Relaxed structures from a DFT study of Si substituting for Ti at the coincidence interface of C54 TiSi2(001) with bcc Ta(110)

They can include metastable forms and reference structures, such as a clean host or a free molecule. Learned potentials proposed many of the starting structures, and made any amorphous part.

A periodic cell (Si73Ta60Ti35), relaxed in r2SCAN with the first 33 atoms held:
168
Lattice="7.1153 4.1324 0 -7.2 12.3972 0 -0.6965 -0.1469 22.2986" pbc="T T T"
Ta 2.035 4.507 18.835
Ta 0.564 1.54 19.219
Ta -2.115 6.433 19.221
Ta 0.659 7.025 19.24
Ta 3.507 7.469 19.218
Ta -0.79 9.544 19.167
Ta -2.353 11.867 19.162
Ta -3.794 14.383 19.241
Ta -1.022 14.981 19.207
Ta -0.773 4.052 19.287
Ta 4.842 4.965 19.277
Ta -3.633 8.828 19.296
Ta 0.491 12.584 19.294
Ta 2.095 10.055 19.424
Ta -5.242 11.346 19.424
Si 4.44 3.232 21.324
Si -0.367 5.791 21.334
Si -2.848 10.268 21.32
Si -0.292 11.151 21.319
Si 2.057 1.671 21.457
Si -0.278 2.968 21.527
Ti 2.036 4.512 21.451
Si 4.355 6.055 21.519
Si -3.042 7.256 21.472
Si 2.013 7.353 21.452
Si -0.079 14.169 21.454
Ti -0.282 0.277 21.595
Ti -2.762 4.611 21.595
Ti -0.439 8.493 21.567
Ti -2.695 12.928 21.564
Ti -5.122 8.642 21.68
Si 1.973 9.988 21.915
Si -5.097 11.433 21.916
Si 3.967 3.981 1.309
Si 1.478 5.305 1.298
Ti -0.869 6.688 1.333
Ti -0.883 15.001 1.32
Ti 1.561 2.558 1.407
Si -0.786 3.946 1.385
Si 6.225 5.341 1.374
Ti 3.877 6.731 1.391
Si 1.524 8.1 1.375
Si -0.942 9.43 1.368
Si -0.811 12.264 1.361
Si -3.282 13.595 1.384
Si -3.214 8.11 1.488
Si 3.892 9.444 1.52
Ti -3.172 10.831 1.537
Ti 1.415 10.867 1.521
Si -5.639 12.252 1.527
Si 1.455 13.585 1.475
Ti 3.905 2.595 3.53
Si 1.555 3.987 3.523
Si 6.329 3.963 3.517
Si -0.908 5.307 3.54
Si 3.838 5.3 3.49
Ti 1.503 6.692 3.495
Si -0.842 8.099 3.516
Ti -0.883 10.852 3.53
Si -0.921 13.597 3.5
Si 1.502 1.205 3.608
Ti -0.855 2.57 3.552
Ti -3.245 6.705 3.611
Si 3.913 8.086 3.582
Si -3.275 9.434 3.638
Si 1.462 9.415 3.565
Ti -5.622 10.839 3.612
Si 1.528 12.249 3.61
Si -3.234 12.273 3.598
Ti 5.065 4.642 5.622
Si 2.709 6.037 5.642
Si 0.286 7.383 5.639
Si -2.082 14.216 5.638
Si 0.352 1.895 5.719
Si 2.661 3.238 5.672
Ti 0.316 4.628 5.702
Si -2.003 6.006 5.745
Si -4.47 7.405 5.719
Si 5.014 7.379 5.704
Ti -2.034 8.755 5.745
Ti 2.677 8.768 5.7
Si -4.378 10.15 5.747
Si 0.331 10.184 5.664
Si -2.121 11.493 5.72
Ti -4.485 12.862 5.745
Ti 0.287 12.92 5.695
Si 0.213 15.633 5.697
Si 5.13 3.191 7.643
Si 0.246 6.1 7.739
Si 2.739 1.897 7.845
Ti 2.531 4.666 7.798
Si 5.052 6.009 7.776
Si 2.581 7.322 7.824
Ti 0.322 8.853 7.792
Si 2.729 10.181 7.802
Si 0.309 11.538 7.838
Si 0.336 14.284 7.824
Ti 0.341 0.479 7.876
Si 0.199 3.235 7.915
Si -2.111 7.302 7.937
Ti -4.365 8.739 7.901
Si -1.974 10.239 7.868
Si -4.472 11.429 7.923
Ti -2.042 12.904 7.941
Ti -2.156 4.595 7.958
Si 4.024 3.95 9.557
Si 2.916 8.768 9.839
Ti 0.89 7.102 9.914
Ti -0.975 15.064 9.878
Ti 1.443 2.313 9.954
Ti 3.856 6.499 9.956
Si -4.299 10.253 10.033
Ti 1.562 10.804 9.957
Si -0.028 12.747 10.011
Si 6.106 5.238 10.115
Si -1.531 6.117 10.12
Si -5.822 12.102 10.139
Si -3.294 13.914 10.134
Si -0.91 3.768 10.181
Si -3.233 8.1 10.177
Si -0.6 9.346 10.239
Si -2.263 11.718 10.281
Si 1.916 4.76 10.477
Ta 4.164 3.617 12.087
Ta -5.913 9.911 12.082
Ta -2.88 4.895 12.177
Ta -0.065 5.482 12.242
Ta -1.459 7.859 12.188
Ta 1.371 8.627 12.185
Ta -2.954 10.272 12.238
Ta -0.149 11.063 12.18
Ta -1.609 13.498 12.237
Ta -1.473 2.448 12.329
Ta -7.258 12.389 12.33
Ta -4.422 12.918 12.256
Ta -4.388 7.379 12.392
Ta 1.368 3.07 12.492
Ta 2.752 6.156 12.463
Ta -0.783 3.989 14.62
Ta 2.078 4.522 14.632
Ta 4.899 5.057 14.583
Ta -2.214 6.445 14.575
Ta 0.626 7.051 14.569
Ta 3.523 7.63 14.622
Ta -3.699 8.91 14.614
Ta -0.832 9.476 14.573
Ta 2.002 10.036 14.607
Ta -5.148 11.346 14.58
Ta -2.286 11.921 14.559
Ta 0.573 12.505 14.569
Ta -3.71 14.399 14.556
Ta -0.883 14.956 14.586
Ta 0.624 1.427 14.665
Ta -1.504 2.439 16.928
Ta 1.31 2.927 16.866
Ta 4.194 3.509 16.869
Ta -2.916 4.952 16.909
Ta -0.099 5.512 16.881
Ta 2.805 6.095 16.857
Ta -4.403 7.403 16.946
Ta -1.51 7.955 16.877
Ta 1.339 8.578 16.915
Ta -5.846 9.869 16.941
Ta -3.014 10.399 16.887
Ta -0.129 11.006 16.896
Ta -7.303 12.329 16.905
Ta -4.457 12.834 16.914
Ta -1.603 13.441 16.856

A periodic cell (Si72Ta60Ti36), relaxed in r2SCAN with the first 33 atoms held:
168
Lattice="7.1153 4.1324 0 -7.2 12.3972 0 -0.6965 -0.1469 22.2986" pbc="T T T"
Ta 2.035 4.507 18.835
Ta 0.564 1.54 19.219
Ta -2.115 6.433 19.221
Ta 0.659 7.025 19.24
Ta 3.507 7.469 19.218
Ta -0.79 9.544 19.167
Ta -2.353 11.867 19.162
Ta -3.794 14.383 19.241
Ta -1.022 14.981 19.207
Ta -0.773 4.052 19.287
Ta 4.842 4.965 19.277
Ta -3.633 8.828 19.296
Ta 0.491 12.584 19.294
Ta 2.095 10.055 19.424
Ta -5.242 11.346 19.424
Si 4.44 3.232 21.324
Si -0.367 5.791 21.334
Si -2.848 10.268 21.32
Si -0.292 11.151 21.319
Si 2.057 1.671 21.457
Si -0.278 2.968 21.527
Ti 2.036 4.512 21.451
Si 4.355 6.055 21.519
Si -3.042 7.256 21.472
Si 2.013 7.353 21.452
Si -0.079 14.169 21.454
Ti -0.282 0.277 21.595
Ti -2.762 4.611 21.595
Ti -0.439 8.493 21.567
Ti -2.695 12.928 21.564
Ti -5.122 8.642 21.68
Si 1.973 9.988 21.915
Si -5.097 11.433 21.916
Si 3.963 3.997 1.299
Si 1.471 5.319 1.297
Ti -0.877 6.693 1.335
Ti -0.889 15.009 1.312
Ti 1.559 2.569 1.405
Si -0.79 3.955 1.39
Si 6.221 5.353 1.37
Ti 3.873 6.741 1.389
Si 1.52 8.105 1.381
Si -0.952 9.427 1.354
Si -0.82 12.266 1.351
Si -3.281 13.602 1.371
Si -3.221 8.109 1.491
Si 3.885 9.449 1.523
Ti -3.178 10.829 1.532
Ti 1.409 10.869 1.52
Si -5.65 12.256 1.523
Si 1.452 13.589 1.474
Ti 3.881 2.615 3.495
Si 1.526 4.005 3.523
Si 6.318 3.977 3.502
Si -0.93 5.314 3.548
Si 3.812 5.315 3.485
Ti 1.479 6.702 3.504
Si -0.858 8.105 3.516
Ti -0.893 10.848 3.504
Si -0.931 13.601 3.477
Si 1.486 1.218 3.603
Ti -0.876 2.579 3.553
Ti -3.272 6.712 3.619
Si 3.892 8.095 3.588
Si -3.301 9.44 3.637
Si 1.436 9.418 3.568
Ti -5.635 10.847 3.61
Si -3.264 12.286 3.561
Si 1.514 12.261 3.614
Ti 5.062 4.673 5.606
Si -2.119 11.51 5.621
Si -2.104 14.29 5.557
Si 0.346 1.919 5.717
Si 2.646 3.275 5.655
Ti 0.293 4.648 5.719
Si 2.689 6.055 5.65
Si 0.251 7.393 5.658
Si 4.995 7.388 5.713
Ti -2.074 8.741 5.741
Ti 2.645 8.772 5.709
Si 0.296 10.201 5.679
Si 2.603 11.524 5.738
Ti -4.486 12.89 5.726
Ti 0.251 12.918 5.691
Si 0.21 15.657 5.695
Si -2.03 6.013 5.751
Si -4.427 10.136 5.772
Si 5.15 3.224 7.613
Si -2.089 10.253 7.725
Ti -2.12 12.998 7.68
Si 2.709 1.947 7.804
Ti 2.506 4.686 7.806
Si 5.046 6.002 7.781
Si 0.202 6.121 7.779
Si 2.556 7.336 7.84
Ti 0.258 8.865 7.819
Si 2.687 10.161 7.818
Si 0.324 14.293 7.818
Ti 0.342 0.493 7.864
Si 0.19 3.233 7.925
Ti -4.479 8.724 7.942
Si 0.179 11.573 7.891
Ti -2.174 4.597 7.97
Si -2.178 7.317 7.955
Si -4.467 11.481 7.964
Si 3.966 3.813 9.534
Ti 0.919 7.096 9.947
Si 2.955 8.743 9.877
Ti -1.788 11.569 9.885
Ti -1.005 14.956 9.855
Ti 1.463 2.273 9.954
Ti 3.858 6.452 9.957
Ti 1.503 10.703 9.952
Si 6.086 5.158 10.109
Si -1.496 6.097 10.117
Si -4.137 10.358 10.062
Si -5.872 12.063 10.122
Si 0.4 12.911 10.098
Si -3.263 13.738 10.074
Si -0.917 3.73 10.183
Si -3.254 8.083 10.19
Si -0.58 9.261 10.373
Si 1.923 4.728 10.486
Ta 4.198 3.549 12.054
Ta -2.848 4.854 12.201
Ta -1.448 7.778 12.248
Ta 1.413 8.577 12.228
Ta -5.761 9.977 12.177
Ta -2.806 10.277 12.221
Ta -4.363 12.856 12.223
Ta -1.518 13.43 12.194
Ta -1.449 2.397 12.32
Ta -0.039 5.428 12.254
Ta -0.036 11.034 12.27
Ta -7.237 12.357 12.33
Ta -4.354 7.364 12.383
Ta 1.401 3.02 12.497
Ta 2.78 6.106 12.47
Ta -2.226 11.917 14.543
Ta -3.673 14.371 14.536
Ta -0.758 3.951 14.624
Ta 2.105 4.487 14.633
Ta 4.929 5.019 14.58
Ta -2.188 6.41 14.599
Ta 0.654 7.011 14.588
Ta 3.548 7.592 14.628
Ta -3.643 8.902 14.615
Ta -0.791 9.448 14.609
Ta 2.038 10.022 14.622
Ta -5.095 11.348 14.581
Ta 0.632 12.515 14.607
Ta -0.85 14.934 14.585
Ta 0.655 1.406 14.666
Ta -1.49 2.422 16.929
Ta 1.332 2.911 16.864
Ta 4.211 3.494 16.865
Ta -2.905 4.935 16.915
Ta -0.084 5.492 16.888
Ta 2.825 6.074 16.858
Ta -1.494 7.941 16.89
Ta 1.354 8.566 16.922
Ta -2.983 10.391 16.892
Ta -0.101 11 16.908
Ta -7.285 12.323 16.906
Ta -4.43 12.828 16.909
Ta -1.58 13.437 16.855
Ta -4.382 7.399 16.956
Ta -5.819 9.871 16.952

A periodic cell (Si73Ta60Ti35), relaxed in r2SCAN with the first 33 atoms held:
168
Lattice="7.1153 4.1324 0 -7.2 12.3972 0 -0.6965 -0.1469 22.2986" pbc="T T T"
Ta 2.035 4.507 18.835
Ta 0.564 1.54 19.219
Ta -2.115 6.433 19.221
Ta 0.659 7.025 19.24
Ta 3.507 7.469 19.218
Ta -0.79 9.544 19.167
Ta -2.353 11.867 19.162
Ta -3.794 14.383 19.241
Ta -1.022 14.981 19.207
Ta -0.773 4.052 19.287
Ta 4.842 4.965 19.277
Ta -3.633 8.828 19.296
Ta 0.491 12.584 19.294
Ta 2.095 10.055 19.424
Ta -5.242 11.346 19.424
Si 4.44 3.232 21.324
Si -0.367 5.791 21.334
Si -2.848 10.268 21.32
Si -0.292 11.151 21.319
Si 2.057 1.671 21.457
Si -0.278 2.968 21.527
Ti 2.036 4.512 21.451
Si 4.355 6.055 21.519
Si -3.042 7.256 21.472
Si 2.013 7.353 21.452
Si -0.079 14.169 21.454
Ti -0.282 0.277 21.595
Ti -2.762 4.611 21.595
Ti -0.439 8.493 21.567
Ti -2.695 12.928 21.564
Ti -5.122 8.642 21.68
Si 1.973 9.988 21.915
Si -5.097 11.433 21.916
Si 3.978 3.976 1.285
Si 1.491 5.313 1.293
Ti -0.851 6.696 1.34
Ti -0.874 14.994 1.313
Ti 1.574 2.557 1.391
Si -0.773 3.955 1.379
Si 6.243 5.351 1.366
Ti 3.895 6.739 1.385
Si 1.545 8.11 1.372
Si -0.924 9.428 1.39
Si -0.798 12.25 1.359
Si -3.268 13.577 1.379
Si -3.198 8.107 1.491
Si 3.902 9.451 1.525
Ti -3.16 10.818 1.533
Ti 1.433 10.862 1.532
Si -5.638 12.241 1.519
Si 1.467 13.572 1.48
Ti -0.823 2.575 3.537
Ti 3.944 2.586 3.492
Si 1.59 3.987 3.487
Si 6.34 3.972 3.492
Si -0.875 5.307 3.54
Si 3.884 5.295 3.467
Ti 1.529 6.695 3.487
Si -0.796 8.099 3.544
Si -0.881 13.592 3.493
Si 1.539 1.208 3.576
Ti -3.194 6.703 3.632
Si 3.955 8.082 3.585
Si -3.23 9.434 3.646
Si 1.506 9.408 3.586
Ti -5.581 10.836 3.607
Ti -0.831 10.847 3.56
Si 1.587 12.237 3.616
Si -3.188 12.255 3.585
Si 2.699 3.198 5.603
Ti 5.094 4.646 5.627
Si 2.789 6.029 5.558
Si -6.864 11.565 5.628
Si -2.044 14.239 5.617
Si 0.382 1.896 5.701
Si -2.047 3.247 5.726
Ti 0.381 4.616 5.664
Si -4.414 7.384 5.744
Si 0.363 7.382 5.689
Ti 2.757 8.765 5.718
Si 0.413 10.153 5.714
Si -2.079 11.485 5.728
Ti -4.447 12.881 5.691
Ti 0.316 12.89 5.667
Si -1.948 6.014 5.775
Ti -1.995 8.757 5.765
Si -4.37 10.153 5.753
Si 5.091 3.201 7.662
Ti 2.635 4.594 7.671
Si 2.72 7.249 7.747
Si 0.268 14.357 7.661
Si 2.76 1.879 7.811
Si 0.241 3.206 7.83
Si 0.429 5.986 7.757
Si 2.779 10.174 7.839
Si 0.354 11.531 7.834
Ti 0.325 0.493 7.853
Si 5.001 5.979 7.855
Si -1.807 7.378 7.88
Ti -4.252 8.757 7.882
Ti 0.479 8.783 7.918
Si -4.46 11.52 7.872
Ti -2.044 12.91 7.868
Ti -2.002 4.627 7.997
Si -1.886 10.17 7.958
Si 3.878 3.824 9.597
Si -5.81 9.521 9.596
Ti 1.426 2.296 9.914
Ti -0.942 14.955 9.86
Si 6.111 5.149 10.043
Si -2.907 6.753 9.961
Ti -0.317 6.798 9.98
Si 4.352 7.043 10.009
Si 2.221 8.197 9.95
Ti 1.597 10.866 9.982
Ti -3.106 11.153 9.985
Si -5.697 12.033 10.133
Si -0.671 12.289 10.098
Si -3.287 13.797 10.144
Si -0.629 4.115 10.247
Si -0.747 9.46 10.239
Si 1.74 4.847 10.257
Si -3.78 8.852 10.59
Ta -2.963 4.994 11.995
Ta 4.134 3.527 12.093
Ta 2.745 6.252 12.115
Ta -5.911 9.881 12.123
Ta -1.444 2.486 12.194
Ta -1.621 7.912 12.247
Ta 1.167 8.612 12.232
Ta -0.261 11.001 12.318
Ta -7.322 12.374 12.28
Ta -4.501 12.928 12.271
Ta -1.681 13.44 12.297
Ta 1.317 3.144 12.386
Ta -0.085 5.553 12.383
Ta -4.467 7.323 12.483
Ta -3.068 10.382 12.551
Ta 2.062 4.583 14.541
Ta 4.863 5.097 14.51
Ta 3.461 7.599 14.494
Ta 0.578 1.475 14.61
Ta -0.834 3.993 14.58
Ta -2.265 6.416 14.58
Ta 0.597 7.073 14.589
Ta -5.22 11.38 14.615
Ta 0.513 12.514 14.627
Ta -3.765 14.453 14.567
Ta -0.941 14.998 14.59
Ta -3.762 8.893 14.707
Ta -0.888 9.478 14.656
Ta 1.946 10.014 14.668
Ta -2.346 11.988 14.677
Ta 1.282 2.955 16.846
Ta 4.159 3.554 16.85
Ta 2.788 6.106 16.813
Ta -1.525 2.458 16.884
Ta -2.942 4.933 16.882
Ta -0.115 5.508 16.87
Ta -1.552 7.944 16.913
Ta 1.313 8.56 16.924
Ta -3.051 10.42 16.939
Ta -0.149 11.009 16.935
Ta -7.328 12.36 16.887
Ta -4.492 12.87 16.924
Ta -1.633 13.486 16.888
Ta -4.429 7.39 16.983
Ta -5.879 9.892 16.969

A periodic cell (Si73Ta60Ti35), relaxed in r2SCAN with the first 33 atoms held:
168
Lattice="7.1153 4.1324 0 -7.2 12.3972 0 -0.6965 -0.1469 22.2986" pbc="T T T"
Ta 2.035 4.507 18.835
Ta 0.564 1.54 19.219
Ta -2.115 6.433 19.221
Ta 0.659 7.025 19.24
Ta 3.507 7.469 19.218
Ta -0.79 9.544 19.167
Ta -2.353 11.867 19.162
Ta -3.794 14.383 19.241
Ta -1.022 14.981 19.207
Ta -0.773 4.052 19.287
Ta 4.842 4.965 19.277
Ta -3.633 8.828 19.296
Ta 0.491 12.584 19.294
Ta 2.095 10.055 19.424
Ta -5.242 11.346 19.424
Si 4.44 3.232 21.324
Si -0.367 5.791 21.334
Si -2.848 10.268 21.32
Si -0.292 11.151 21.319
Si 2.057 1.671 21.457
Si -0.278 2.968 21.527
Ti 2.036 4.512 21.451
Si 4.355 6.055 21.519
Si -3.042 7.256 21.472
Si 2.013 7.353 21.452
Si -0.079 14.169 21.454
Ti -0.282 0.277 21.595
Ti -2.762 4.611 21.595
Ti -0.439 8.493 21.567
Ti -2.695 12.928 21.564
Ti -5.122 8.642 21.68
Si 1.973 9.988 21.915
Si -5.097 11.433 21.916
Si 3.972 4.001 1.304
Si 1.479 5.322 1.293
Ti -0.871 6.704 1.332
Si -0.805 12.277 1.349
Ti -0.88 15.018 1.312
Ti 1.568 2.574 1.396
Si -0.781 3.964 1.388
Si 6.231 5.363 1.372
Ti 3.882 6.748 1.394
Si 1.527 8.109 1.373
Si -0.937 9.445 1.358
Si -3.276 13.61 1.379
Si -3.215 8.12 1.491
Si 3.894 9.456 1.522
Ti -3.165 10.841 1.534
Ti 1.42 10.878 1.515
Si -5.639 12.268 1.521
Si 1.459 13.598 1.469
Ti 3.904 2.618 3.516
Si 1.559 4.008 3.5
Si 6.314 3.991 3.503
Si -0.919 5.328 3.532
Si 3.835 5.324 3.499
Ti 1.498 6.706 3.493
Si -0.851 8.125 3.516
Ti -0.881 10.868 3.511
Si -0.92 13.616 3.484
Si 1.5 1.236 3.588
Ti -0.863 2.596 3.556
Ti -3.236 6.718 3.615
Si 3.914 8.107 3.599
Si 1.47 9.42 3.557
Si -3.267 9.451 3.646
Ti -5.616 10.861 3.6
Si -3.227 12.288 3.58
Si 1.546 12.267 3.591
Ti 0.314 4.638 5.65
Ti 5.074 4.691 5.633
Si 0.282 7.412 5.608
Si 0.349 10.204 5.626
Si -2.064 14.289 5.608
Si 0.362 1.944 5.72
Si 2.66 3.278 5.667
Si 2.708 6.07 5.652
Si -4.476 7.411 5.704
Si 5.008 7.412 5.733
Ti 2.672 8.793 5.728
Si -4.4 10.199 5.736
Si -2.089 11.525 5.698
Si -6.869 11.598 5.653
Ti -4.464 12.936 5.693
Ti 0.302 12.938 5.657
Si -2.021 6.029 5.802
Ti -2.039 8.774 5.777
Si 0.247 6.077 7.634
Si 5.104 3.251 7.663
Si 0.214 14.353 7.678
Si 2.751 1.943 7.833
Ti 2.534 4.69 7.813
Si 5.029 6.033 7.824
Ti -4.31 8.773 7.845
Ti 0.322 8.845 7.762
Si 0.315 11.517 7.772
Si -4.425 11.587 7.829
Ti -2.057 12.953 7.839
Ti 0.332 0.546 7.866
Si 0.174 3.285 7.906
Si 2.545 7.352 7.866
Si -1.919 10.247 7.893
Si 2.63 10.252 7.868
Ti -2.219 4.654 8.036
Si -2.074 7.321 8.034
Si 3.976 3.888 9.6
Si -5.557 9.946 9.559
Ti 1.438 2.379 9.94
Ti 0.641 7.024 9.858
Si 2.594 8.932 9.873
Ti -0.881 15.039 9.868
Ti 3.789 6.587 9.988
Ti -3.159 11.119 9.951
Si 1.561 11.711 10.05
Si -0.807 12.435 10.011
Si 6.071 5.245 10.096
Si -3.209 13.793 10.146
Si -0.934 3.863 10.21
Si -0.702 9.381 10.214
Si -5.669 12.212 10.168
Si -1.919 6.21 10.313
Si -3.275 8.602 10.334
Si 1.879 4.792 10.473
Ta 4.189 3.548 12.098
Ta -5.761 9.897 12.088
Ta -0.092 11.012 12.15
Ta -2.917 4.76 12.193
Ta 1.34 8.502 12.177
Ta -1.456 2.401 12.314
Ta -0.098 5.459 12.25
Ta -4.307 7.229 12.255
Ta -1.453 7.847 12.268
Ta -7.247 12.357 12.318
Ta -4.387 12.892 12.289
Ta -1.561 13.448 12.283
Ta -2.913 10.285 12.433
Ta 1.373 3.06 12.502
Ta 2.735 6.076 12.503
Ta 0.595 12.473 14.54
Ta -0.783 3.952 14.621
Ta 2.073 4.495 14.64
Ta 4.908 5.031 14.589
Ta -2.218 6.398 14.595
Ta 0.619 7.02 14.578
Ta 3.517 7.592 14.636
Ta -3.695 8.869 14.62
Ta -0.804 9.471 14.585
Ta 2.022 10.016 14.58
Ta -5.133 11.329 14.591
Ta -2.277 11.935 14.618
Ta -3.696 14.39 14.577
Ta -0.867 14.944 14.595
Ta 0.629 1.404 14.659
Ta -1.504 2.428 16.931
Ta 1.31 2.916 16.873
Ta 4.196 3.502 16.878
Ta -2.918 4.936 16.913
Ta -0.101 5.501 16.892
Ta 2.802 6.083 16.861
Ta -4.394 7.393 16.94
Ta -1.51 7.95 16.888
Ta 1.336 8.573 16.912
Ta -5.836 9.859 16.942
Ta -3.006 10.395 16.904
Ta -0.11 11.005 16.891
Ta -7.298 12.318 16.902
Ta -4.459 12.83 16.927
Ta -1.601 13.441 16.872

A periodic cell (Si73Ta60Ti35), relaxed in r2SCAN with the first 33 atoms held:
168
Lattice="7.1153 4.1324 0 -7.2 12.3972 0 -0.6965 -0.1469 22.2986" pbc="T T T"
Ta 2.035 4.507 18.835
Ta 0.564 1.54 19.219
Ta -2.115 6.433 19.221
Ta 0.659 7.025 19.24
Ta 3.507 7.469 19.218
Ta -0.79 9.544 19.167
Ta -2.353 11.867 19.162
Ta -3.794 14.383 19.241
Ta -1.022 14.981 19.207
Ta -0.773 4.052 19.287
Ta 4.842 4.965 19.277
Ta -3.633 8.828 19.296
Ta 0.491 12.584 19.294
Ta 2.095 10.055 19.424
Ta -5.242 11.346 19.424
Si 4.44 3.232 21.324
Si -0.367 5.791 21.334
Si -2.848 10.268 21.32
Si -0.292 11.151 21.319
Si 2.057 1.671 21.457
Si -0.278 2.968 21.527
Ti 2.036 4.512 21.451
Si 4.355 6.055 21.519
Si -3.042 7.256 21.472
Si 2.013 7.353 21.452
Si -0.079 14.169 21.454
Ti -0.282 0.277 21.595
Ti -2.762 4.611 21.595
Ti -0.439 8.493 21.567
Ti -2.695 12.928 21.564
Ti -5.122 8.642 21.68
Si 1.973 9.988 21.915
Si -5.097 11.433 21.916
Si 3.971 3.987 1.301
Si 1.479 5.31 1.294
Ti -0.866 6.697 1.33
Ti -0.881 15.007 1.314
Ti 1.566 2.564 1.402
Si -0.782 3.952 1.385
Si 6.229 5.35 1.373
Ti 3.88 6.739 1.387
Si 1.526 8.108 1.37
Si -0.937 9.444 1.367
Si -0.809 12.274 1.366
Si -3.277 13.599 1.382
Si -3.211 8.119 1.485
Si 3.898 9.449 1.516
Ti -3.17 10.839 1.537
Ti 1.421 10.877 1.52
Si -5.641 12.257 1.523
Si 1.457 13.594 1.473
Ti 3.909 2.605 3.516
Si 1.565 3.994 3.512
Si 6.332 3.976 3.508
Si -0.902 5.313 3.53
Si 3.844 5.305 3.482
Ti 1.51 6.698 3.483
Si -0.843 8.111 3.509
Ti -0.881 10.864 3.538
Si -0.924 13.606 3.501
Si 1.509 1.211 3.603
Ti -0.847 2.577 3.551
Ti -3.238 6.712 3.603
Si 3.925 8.09 3.58
Si -3.273 9.446 3.636
Si 1.47 9.425 3.559
Ti -5.621 10.849 3.607
Si -3.233 12.282 3.594
Si 1.528 12.262 3.612
Ti 5.068 4.65 5.619
Si 2.717 6.039 5.623
Si 0.299 7.396 5.612
Si 0.349 10.198 5.648
Si -2.063 14.286 5.633
Si 0.367 1.903 5.721
Si 2.681 3.251 5.668
Ti 0.318 4.621 5.68
Si -1.996 6.013 5.743
Si -4.456 7.408 5.695
Si 5.021 7.372 5.703
Ti -2.028 8.761 5.739
Ti 2.688 8.773 5.694
Si -4.381 10.187 5.727
Si -2.101 11.534 5.717
Ti -4.47 12.908 5.743
Ti 0.296 12.952 5.71
Si 0.202 15.667 5.693
Si 5.229 3.204 7.674
Si 0.254 6.098 7.681
Ti 2.5 4.678 7.784
Si 5.032 5.968 7.79
Si 2.578 7.321 7.815
Ti -4.282 8.767 7.836
Ti 0.376 8.846 7.754
Si -1.925 10.21 7.842
Si 2.759 10.204 7.787
Si 0.367 11.565 7.819
Ti 0.376 0.484 7.9
Si 2.741 1.923 7.868
Si 0.179 3.231 7.891
Si -4.485 11.487 7.892
Ti -2.065 12.934 7.89
Si 0.342 14.34 7.894
Ti -2.156 4.597 7.955
Si -2.029 7.305 7.965
Si 3.902 3.77 9.522
Si 2.887 8.764 9.823
Ti 3.812 6.453 9.942
Ti 0.813 7.102 9.869
Ti 1.584 10.86 9.935
Ti 1.342 2.273 9.967
Si -5.223 9.316 9.99
Ti -3.082 11.028 9.957
Si -0.68 12.084 10.011
Si 5.989 5.112 10.057
Si -3.061 8.267 10.135
Si -5.445 12.099 10.134
Si -3.337 13.747 10.134
Si -0.95 3.736 10.156
Si -1.639 6.09 10.165
Si -0.637 9.411 10.2
Si -0.355 14.66 10.277
Si 1.864 4.746 10.446
Ta 4.196 3.573 12.037
Ta -2.897 4.863 12.176
Ta -0.081 5.471 12.22
Ta -1.434 7.857 12.207
Ta 1.371 8.609 12.16
Ta -7.212 12.357 12.244
Ta -1.592 13.4 12.219
Ta -1.464 2.388 12.277
Ta -4.356 7.428 12.319
Ta -5.804 9.931 12.312
Ta -0.144 10.972 12.291
Ta -4.4 12.893 12.326
Ta 2.749 6.119 12.437
Ta -2.96 10.263 12.428
Ta 1.381 3.078 12.488
Ta 0.616 1.424 14.637
Ta -0.785 3.965 14.597
Ta 2.073 4.518 14.613
Ta 4.904 5.045 14.553
Ta -2.204 6.421 14.573
Ta 0.635 7.031 14.559
Ta 3.525 7.609 14.601
Ta -3.702 8.898 14.629
Ta -0.81 9.463 14.608
Ta 2.028 10.03 14.592
Ta -2.279 11.944 14.615
Ta 0.568 12.495 14.627
Ta -3.701 14.419 14.565
Ta -0.886 14.967 14.573
Ta -5.143 11.373 14.651
Ta 2.804 6.092 16.849
Ta -1.509 2.435 16.913
Ta 1.301 2.93 16.862
Ta 4.193 3.521 16.862
Ta -2.914 4.94 16.898
Ta -0.096 5.503 16.88
Ta -1.508 7.944 16.885
Ta 1.342 8.568 16.906
Ta -3.003 10.406 16.917
Ta -0.115 11.001 16.913
Ta -7.309 12.332 16.894
Ta -4.46 12.853 16.93
Ta -1.605 13.458 16.873
Ta -4.395 7.39 16.958
Ta -5.846 9.873 16.972
